Relaxed structures: Na4BaS2I2

The amount of Te in Na4BaS2I2 was varied, by putting it in place of one I atom (4-fold site) in cells of 36 and 18 atoms. In each cell the atoms and the lattice relaxed.

Te substituting for I (4-fold site) in Na4BaS2I2 (P4/mmm), 12.5% Te, spin-polarized, relaxed in PBEsol (GPAW):
{"group": "I4/mmm", "cell": {"a": 10.229, "c": 23.035}, "sites": [["Ba", "8h", 0.2446, 0.2446, 0], ["I", "2b", 0, 0, 0.5], ["I", "4c", 0, 0.5, 0], ["I", "4d", 0, 0.5, 0.25], ["I", "4e", 0, 0, 0.2506], ["Na", "16n", 0, 0.2481, 0.1605], ["Na", "16n", 0, 0.2506, 0.3391], ["S", "16m", 0.25, 0.25, 0.1294], ["Te", "2a", 0, 0, 0]]}

Te substituting for I (4-fold site) in Na4BaS2I2 (P4/mmm), 25% Te, spin-polarized, relaxed in PBEsol (GPAW):
{"group": "I4/mmm", "cell": {"a": 7.239, "c": 22.917}, "sites": [["Ba", "4c", 0, 0.5, 0], ["I", "2b", 0, 0, 0.5], ["I", "4e", 0, 0, 0.2501], ["Na", "16m", 0.249, 0.249, 0.1603], ["S", "8g", 0, 0.5, 0.1303], ["Te", "2a", 0, 0, 0]]}
